Relaxed surfaces of ZnGa11N12 (P31m)

Miller indices refer to the conventional cell with roughly a = 5.5 Å, c = 10.4 Å. A slab's termination, or an adsorbate's site, needn't be the most stable one. Unless it was free, the lattice is the bulk crystal's, which may come from another functional.

A (11-20) slab (44 Ga, 48 N and 4 Zn atoms), relaxed in RPBE with the first 48 atoms held:
96
Lattice="9.7395 0 0 0 10.5983 0 0 0 23.34" pbc="T T F"
N 3.206 9.913 5.747
N 6.533 9.913 5.747
N 0 4.632 5.764
N 3.241 4.657 5.759
N 6.498 4.657 5.759
N 0 9.937 5.77
Ga 0 2.807 6.012
Ga 3.254 2.827 6.015
Ga 6.485 2.827 6.015
Ga 0 8.107 6.016
Ga 3.24 8.089 6.01
Ga 6.499 8.089 6.01
N 1.628 1.963 6.627
N 4.87 2.012 6.64
N 8.112 1.963 6.627
Ga 1.618 5.262 6.594
Ga 4.87 5.263 6.596
Ga 8.121 5.262 6.594
N 1.614 7.247 6.632
N 8.125 7.247 6.632
N 4.87 7.259 6.631
Ga 1.618 10.571 6.607
Zn 4.87 10.579 6.567
Ga 8.122 10.571 6.607
N 1.672 9.925 8.532
N 8.067 9.925 8.532
Ga 1.616 2.652 8.564
Ga 4.87 2.652 8.551
Ga 8.124 2.652 8.564
N 1.627 4.655 8.558
N 4.87 4.655 8.564
N 8.112 4.655 8.558
Ga 1.627 7.957 8.557
Ga 4.87 7.957 8.564
Ga 8.112 7.957 8.557
N 4.87 9.925 8.616
Zn 0 0.008 9.497
Ga 3.246 0.006 9.497
Ga 6.493 0.006 9.497
N 3.246 2.001 9.497
N 6.493 2.001 9.497
N 0 2.06 9.497
Ga 0 5.298 9.497
Ga 3.246 5.299 9.497
Ga 6.493 5.299 9.497
N 0 7.297 9.497
N 3.246 7.286 9.497
N 6.493 7.286 9.497
N 3.199 9.937 11.346
N 6.54 9.937 11.346
Ga 0 2.647 11.376
Ga 3.255 2.649 11.396
Ga 6.484 2.649 11.396
N 0 4.655 11.388
N 3.243 4.656 11.381
N 6.496 4.656 11.381
Ga 0 7.968 11.397
Ga 3.246 7.973 11.39
Ga 6.494 7.973 11.39
N 0 9.93 11.431
Ga 1.619 0.006 12.292
Zn 4.87 0.023 12.279
Ga 8.121 0.006 12.292
N 1.619 2.006 12.306
N 8.12 2.006 12.306
N 4.87 2.077 12.315
Ga 1.624 5.335 12.258
Ga 4.87 5.337 12.262
Ga 8.115 5.335 12.258
N 1.626 7.304 12.307
N 4.87 7.318 12.318
N 8.113 7.304 12.307
Ga 4.87 2.65 14.248
N 1.625 4.639 14.203
N 4.87 4.643 14.214
N 8.114 4.639 14.203
N 1.674 9.926 14.199
N 8.065 9.926 14.199
Ga 1.622 2.645 14.261
Ga 8.117 2.645 14.261
Ga 1.635 7.968 14.28
Ga 4.87 7.956 14.319
Ga 8.105 7.968 14.28
N 4.87 9.906 14.345
Ga 3.258 0.173 14.838
Ga 6.482 0.173 14.838
Ga 0 5.483 14.815
Ga 3.245 5.471 14.833
Ga 6.494 5.471 14.833
Zn 0 0.121 14.906
N 0 2.04 15.06
N 3.248 2.018 15.068
N 6.492 2.018 15.068
N 0 7.309 15.067
N 3.241 7.29 15.103
N 6.498 7.29 15.103

A (11-20) slab (44 Ga, 48 N and 4 Zn atoms), relaxed in RPBE with the first 48 atoms held:
96
Lattice="9.7395 0 0 0 10.5983 0 0 0 23.34" pbc="T T F"
N 3.242 7.275 5.74
N 6.498 7.275 5.74
N 0 2.018 5.77
N 3.249 1.997 5.762
N 6.49 1.997 5.762
N 0 7.297 5.769
Zn 0 0.099 5.921
Ga 3.258 0.151 5.988
Ga 6.482 0.151 5.988
Ga 0 5.47 5.996
Ga 3.246 5.455 5.982
Ga 6.494 5.455 5.982
Ga 4.87 7.935 6.539
N 4.87 9.886 6.488
Ga 1.623 2.618 6.571
Ga 4.87 2.619 6.593
Ga 8.117 2.618 6.571
N 1.624 4.616 6.606
N 4.87 4.617 6.6
N 8.115 4.616 6.606
Ga 1.634 7.95 6.571
Ga 8.106 7.95 6.571
N 1.674 9.91 6.635
N 8.065 9.91 6.635
Ga 1.623 0.006 8.532
Zn 4.87 0.008 8.532
Ga 8.116 0.006 8.532
N 1.623 2.001 8.532
N 8.116 2.001 8.532
N 4.87 2.06 8.532
Ga 1.623 5.299 8.532
Ga 4.87 5.298 8.532
Ga 8.116 5.299 8.532
N 1.623 7.286 8.532
N 4.87 7.297 8.532
N 8.116 7.286 8.532
N 0 9.925 9.412
Ga 0 2.652 9.477
Ga 3.254 2.652 9.465
Ga 6.486 2.652 9.465
N 0 4.655 9.464
N 3.243 4.655 9.471
N 6.497 4.655 9.471
Ga 0 7.957 9.464
Ga 3.243 7.957 9.471
Ga 6.497 7.957 9.471
N 3.198 9.925 9.497
N 6.542 9.925 9.497
Zn 0 0.005 11.354
N 3.244 1.998 11.354
N 6.496 1.998 11.354
N 0 2.06 11.353
Ga 0 5.297 11.363
Ga 3.247 5.298 11.363
Ga 6.493 5.298 11.363
N 0 7.299 11.357
N 3.246 7.285 11.36
N 6.494 7.285 11.36
Ga 3.235 10.591 11.355
Ga 6.504 10.591 11.355
Ga 1.617 2.681 12.228
Ga 4.87 2.671 12.244
Ga 8.123 2.681 12.228
Ga 1.625 7.981 12.235
Ga 4.87 7.969 12.226
Ga 8.114 7.981 12.235
N 1.627 4.668 12.283
N 4.87 4.662 12.274
N 8.112 4.668 12.283
N 1.672 9.938 12.346
N 4.87 9.937 12.255
N 8.067 9.938 12.346
N 1.626 1.99 14.193
N 4.87 2.037 14.175
N 8.113 1.99 14.193
Ga 4.87 5.29 14.248
N 1.614 7.273 14.185
N 4.87 7.282 14.185
N 8.126 7.273 14.185
Ga 1.614 0.006 14.255
Zn 4.87 0.009 14.281
Ga 8.125 0.006 14.255
Ga 1.618 5.292 14.252
Ga 8.121 5.292 14.252
Ga 0 2.834 14.803
Ga 3.254 2.85 14.797
Ga 6.485 2.85 14.797
Ga 0 8.132 14.8
Ga 3.241 8.112 14.798
Ga 6.499 8.112 14.798
N 0 4.658 15.071
N 3.241 4.679 15.073
N 6.498 4.679 15.073
N 3.209 9.935 15.098
N 6.531 9.935 15.098
N 0 9.959 15.09

A (11-20) slab with H added as an adsorbate (44 Ga, 1 H, 48 N and 4 Zn atoms), relaxed in RPBE with the first 48 atoms held:
97
Lattice="9.7395 0 0 0 10.5983 0 0 0 23.34" pbc="T T F"
N 3.206 9.913 5.747
N 6.533 9.913 5.747
N 0 4.632 5.764
N 3.241 4.657 5.759
N 6.498 4.657 5.759
N 0 9.937 5.77
Ga 0 2.807 6.012
Ga 3.254 2.827 6.015
Ga 6.485 2.827 6.015
Ga 0 8.107 6.016
Ga 3.24 8.089 6.01
Ga 6.499 8.089 6.01
N 1.628 1.963 6.627
N 4.87 2.012 6.64
N 8.112 1.963 6.627
Ga 1.618 5.262 6.594
Ga 4.87 5.263 6.596
Ga 8.121 5.262 6.594
N 1.614 7.247 6.632
N 8.125 7.247 6.632
N 4.87 7.259 6.631
Ga 1.618 10.571 6.607
Zn 4.87 10.579 6.567
Ga 8.122 10.571 6.607
N 1.672 9.925 8.532
N 8.067 9.925 8.532
Ga 1.616 2.652 8.564
Ga 4.87 2.652 8.551
Ga 8.124 2.652 8.564
N 1.627 4.655 8.558
N 4.87 4.655 8.564
N 8.112 4.655 8.558
Ga 1.627 7.957 8.557
Ga 4.87 7.957 8.564
Ga 8.112 7.957 8.557
N 4.87 9.925 8.616
Zn 0 0.008 9.497
Ga 3.246 0.006 9.497
Ga 6.493 0.006 9.497
N 3.246 2.001 9.497
N 6.493 2.001 9.497
N 0 2.06 9.497
Ga 0 5.298 9.497
Ga 3.246 5.299 9.497
Ga 6.493 5.299 9.497
N 0 7.297 9.497
N 3.246 7.286 9.497
N 6.493 7.286 9.497
N 3.201 9.937 11.345
N 6.538 9.937 11.345
Ga 3.256 2.644 11.399
Ga 6.483 2.644 11.399
Ga 0 2.651 11.37
N 0 4.657 11.388
N 3.243 4.653 11.382
N 6.497 4.653 11.382
Ga 0 7.97 11.396
Ga 3.248 7.974 11.389
Ga 6.492 7.974 11.389
N 0 9.931 11.431
Ga 1.622 0.006 12.283
Zn 4.87 0.024 12.284
Ga 8.117 0.006 12.283
N 1.61 2.01 12.32
N 8.129 2.01 12.32
N 4.87 2.079 12.329
Ga 1.626 5.341 12.251
Ga 4.87 5.335 12.261
Ga 8.114 5.341 12.251
N 1.627 7.307 12.305
N 4.87 7.318 12.319
N 8.112 7.307 12.305
Ga 1.666 2.656 14.227
Ga 8.073 2.656 14.227
N 1.623 4.644 14.202
N 4.87 4.643 14.214
N 8.116 4.644 14.202
N 1.684 9.932 14.193
N 8.055 9.932 14.193
Ga 4.87 2.648 14.269
Ga 1.642 7.976 14.273
Ga 4.87 7.96 14.323
Ga 8.097 7.976 14.273
N 4.87 9.91 14.35
Ga 3.261 0.181 14.845
Ga 6.478 0.181 14.845
Ga 0 5.513 14.793
Ga 3.248 5.48 14.83
Ga 6.492 5.48 14.829
Zn 0 0.087 14.867
N 3.244 2.025 15.106
N 6.495 2.025 15.106
N 0 2.066 15.1
N 0 7.333 15.065
N 3.241 7.295 15.109
N 6.499 7.295 15.108
H 0 2.34 16.087

A (11-20) slab with H added as an adsorbate (44 Ga, 1 H, 48 N and 4 Zn atoms), relaxed in RPBE with the first 48 atoms held:
97
Lattice="9.7395 0 0 0 10.5983 0 0 0 23.34" pbc="T T F"
N 3.242 7.275 5.74
N 6.498 7.275 5.74
N 0 2.018 5.77
N 3.249 1.997 5.762
N 6.49 1.997 5.762
N 0 7.297 5.769
Zn 0 0.099 5.921
Ga 3.258 0.151 5.988
Ga 6.482 0.151 5.988
Ga 0 5.47 5.996
Ga 3.246 5.455 5.982
Ga 6.494 5.455 5.982
Ga 4.87 7.935 6.539
N 4.87 9.886 6.488
Ga 1.623 2.618 6.571
Ga 4.87 2.619 6.593
Ga 8.117 2.618 6.571
N 1.624 4.616 6.606
N 4.87 4.617 6.6
N 8.115 4.616 6.606
Ga 1.634 7.95 6.571
Ga 8.106 7.95 6.571
N 1.674 9.91 6.635
N 8.065 9.91 6.635
Ga 1.623 0.006 8.532
Zn 4.87 0.008 8.532
Ga 8.116 0.006 8.532
N 1.623 2.001 8.532
N 8.116 2.001 8.532
N 4.87 2.06 8.532
Ga 1.623 5.299 8.532
Ga 4.87 5.298 8.532
Ga 8.116 5.299 8.532
N 1.623 7.286 8.532
N 4.87 7.297 8.532
N 8.116 7.286 8.532
N 0 9.925 9.412
Ga 0 2.652 9.477
Ga 3.254 2.652 9.465
Ga 6.486 2.652 9.465
N 0 4.655 9.464
N 3.243 4.655 9.471
N 6.497 4.655 9.471
Ga 0 7.957 9.464
Ga 3.243 7.957 9.471
Ga 6.497 7.957 9.471
N 3.198 9.925 9.497
N 6.542 9.925 9.497
Ga 3.244 10.591 11.348
N 3.244 1.999 11.355
N 6.495 1.996 11.356
N 0.002 2.056 11.356
Ga 3.248 5.298 11.361
Ga 6.495 5.296 11.362
Ga 9.737 5.296 11.363
N -0.001 7.299 11.361
N 3.246 7.284 11.36
N 6.496 7.283 11.361
Zn 0.007 10.593 11.362
Ga 6.5 10.584 11.358
Ga 1.617 2.681 12.223
Ga 4.87 2.671 12.241
Ga 8.123 2.674 12.23
Ga 1.626 7.988 12.225
Ga 4.873 7.986 12.209
Ga 8.112 7.985 12.241
N 1.627 4.668 12.284
N 4.87 4.661 12.275
N 8.112 4.664 12.287
N 4.866 9.939 12.259
N 1.696 9.935 12.372
N 8.064 9.939 12.365
Ga 1.579 0.006 14.226
Zn 4.914 0.022 14.244
N 1.633 1.99 14.206
N 4.861 2.043 14.187
N 8.109 1.985 14.201
Ga 1.61 5.289 14.245
Ga 4.876 5.289 14.238
N 1.606 7.279 14.188
N 4.878 7.291 14.182
N 8.124 7.273 14.19
Ga 8.12 5.291 14.254
Ga 8.114 10.593 14.29
Ga 9.735 2.833 14.805
Ga 3.253 2.882 14.79
Ga 6.485 2.855 14.8
Ga 3.242 8.034 14.803
Ga 6.507 8.124 14.821
Ga 9.728 8.143 14.809
N 0 4.655 15.077
N 3.241 4.707 15.079
N 6.496 4.683 15.081
N 0.005 9.965 15.123
N 3.19 9.897 15.173
N 6.526 9.936 15.16
H 3.186 10.13 16.171

A (11-20) slab with Cl added as an adsorbate (1 Cl, 44 Ga, 48 N and 4 Zn atoms), relaxed in RPBE with the first 48 atoms held:
97
Lattice="9.7395 0 0 0 10.5983 0 0 0 23.34" pbc="T T F"
N 3.206 9.913 5.747
N 6.533 9.913 5.747
N 0 4.632 5.764
N 3.241 4.657 5.759
N 6.498 4.657 5.759
N 0 9.937 5.77
Ga 0 2.807 6.012
Ga 3.254 2.827 6.015
Ga 6.485 2.827 6.015
Ga 0 8.107 6.016
Ga 3.24 8.089 6.01
Ga 6.499 8.089 6.01
N 1.628 1.963 6.627
N 4.87 2.012 6.64
N 8.112 1.963 6.627
Ga 1.618 5.262 6.594
Ga 4.87 5.263 6.596
Ga 8.121 5.262 6.594
N 1.614 7.247 6.632
N 8.125 7.247 6.632
N 4.87 7.259 6.631
Ga 1.618 10.571 6.607
Zn 4.87 10.579 6.567
Ga 8.122 10.571 6.607
N 1.672 9.925 8.532
N 8.067 9.925 8.532
Ga 1.616 2.652 8.564
Ga 4.87 2.652 8.551
Ga 8.124 2.652 8.564
N 1.627 4.655 8.558
N 4.87 4.655 8.564
N 8.112 4.655 8.558
Ga 1.627 7.957 8.557
Ga 4.87 7.957 8.564
Ga 8.112 7.957 8.557
N 4.87 9.925 8.616
Zn 0 0.008 9.497
Ga 3.246 0.006 9.497
Ga 6.493 0.006 9.497
N 3.246 2.001 9.497
N 6.493 2.001 9.497
N 0 2.06 9.497
Ga 0 5.298 9.497
Ga 3.246 5.299 9.497
Ga 6.493 5.299 9.497
N 0 7.297 9.497
N 3.246 7.286 9.497
N 6.493 7.286 9.497
N 3.2 9.938 11.348
N 6.54 9.938 11.348
Ga 3.258 2.647 11.393
Ga 6.481 2.647 11.393
Ga 0 2.656 11.365
N 0 4.659 11.387
N 3.241 4.655 11.383
N 6.498 4.655 11.383
Ga 0 7.97 11.396
Ga 3.248 7.975 11.39
Ga 6.491 7.975 11.39
N 0 9.931 11.433
Ga 1.62 0.002 12.287
Zn 4.87 0.025 12.284
Ga 8.12 0.002 12.287
N 1.607 2.007 12.315
N 8.133 2.007 12.315
N 4.87 2.079 12.322
Ga 1.623 5.344 12.256
Ga 4.87 5.335 12.262
Ga 8.117 5.344 12.256
N 1.627 7.309 12.308
N 4.87 7.318 12.32
N 8.113 7.309 12.308
Ga 1.694 2.668 14.202
Ga 8.046 2.668 14.202
N 1.626 4.643 14.196
N 4.87 4.642 14.216
N 8.114 4.643 14.196
N 1.676 9.933 14.206
N 8.063 9.933 14.206
Ga 4.87 2.648 14.262
Ga 1.637 7.967 14.28
Ga 4.87 7.956 14.323
Ga 8.103 7.967 14.28
N 4.87 9.907 14.354
Ga 3.263 0.177 14.846
Ga 6.477 0.177 14.846
Ga 0 5.473 14.848
Ga 3.247 5.476 14.836
Ga 6.492 5.476 14.836
Zn 0 0.069 14.903
N 3.247 2.02 15.093
N 6.492 2.02 15.093
N 0 2.085 15.107
N 0 7.307 15.066
N 3.24 7.292 15.107
N 6.499 7.292 15.107
Cl 0 2.788 16.757

A (11-20) slab with Cl added as an adsorbate (1 Cl, 44 Ga, 48 N and 4 Zn atoms), relaxed in RPBE with the first 48 atoms held:
97
Lattice="9.7395 0 0 0 10.5983 0 0 0 23.34" pbc="T T F"
N 3.242 7.275 5.74
N 6.498 7.275 5.74
N 0 2.018 5.77
N 3.249 1.997 5.762
N 6.49 1.997 5.762
N 0 7.297 5.769
Zn 0 0.099 5.921
Ga 3.258 0.151 5.988
Ga 6.482 0.151 5.988
Ga 0 5.47 5.996
Ga 3.246 5.455 5.982
Ga 6.494 5.455 5.982
Ga 4.87 7.935 6.539
N 4.87 9.886 6.488
Ga 1.623 2.618 6.571
Ga 4.87 2.619 6.593
Ga 8.117 2.618 6.571
N 1.624 4.616 6.606
N 4.87 4.617 6.6
N 8.115 4.616 6.606
Ga 1.634 7.95 6.571
Ga 8.106 7.95 6.571
N 1.674 9.91 6.635
N 8.065 9.91 6.635
Ga 1.623 0.006 8.532
Zn 4.87 0.008 8.532
Ga 8.116 0.006 8.532
N 1.623 2.001 8.532
N 8.116 2.001 8.532
N 4.87 2.06 8.532
Ga 1.623 5.299 8.532
Ga 4.87 5.298 8.532
Ga 8.116 5.299 8.532
N 1.623 7.286 8.532
N 4.87 7.297 8.532
N 8.116 7.286 8.532
N 0 9.925 9.412
Ga 0 2.652 9.477
Ga 3.254 2.652 9.465
Ga 6.486 2.652 9.465
N 0 4.655 9.464
N 3.243 4.655 9.471
N 6.497 4.655 9.471
Ga 0 7.957 9.464
Ga 3.243 7.957 9.471
Ga 6.497 7.957 9.471
N 3.198 9.925 9.497
N 6.542 9.925 9.497
Ga 6.493 10.593 11.345
N 3.246 1.997 11.358
N 6.496 2 11.356
N 9.737 2.057 11.357
Ga 0.003 5.296 11.363
Ga 3.245 5.296 11.362
Ga 6.493 5.298 11.361
N 0 7.3 11.363
N 3.244 7.283 11.363
N 6.494 7.284 11.363
Ga 3.238 10.585 11.355
Zn 9.733 10.594 11.359
Ga 1.617 2.675 12.231
Ga 4.871 2.674 12.244
Ga 8.122 2.684 12.226
Ga 1.628 7.986 12.241
Ga 4.866 7.984 12.209
Ga 8.113 7.984 12.227
N 1.627 4.665 12.287
N 4.87 4.663 12.275
N 8.113 4.67 12.285
N 4.875 9.937 12.257
N 1.675 9.94 12.358
N 8.033 9.931 12.375
Zn 4.802 0.034 14.219
Ga 8.183 0.021 14.213
N 1.632 1.985 14.202
N 4.88 2.046 14.185
N 8.111 1.992 14.204
Ga 4.866 5.279 14.241
Ga 8.129 5.279 14.248
N 1.617 7.27 14.193
N 4.862 7.287 14.188
N 8.136 7.274 14.198
Ga 1.621 5.288 14.254
Ga 1.627 10.593 14.281
Ga 0.008 2.831 14.814
Ga 3.256 2.851 14.809
Ga 6.489 2.863 14.817
Ga 6.499 8.019 14.805
Ga 0.015 8.139 14.813
Ga 3.232 8.118 14.826
N 0.003 4.654 15.076
N 3.244 4.68 15.079
N 6.5 4.695 15.079
N 3.213 9.932 15.143
N 0 9.961 15.108
N 6.543 9.916 15.167
Cl 6.561 10.291 16.92
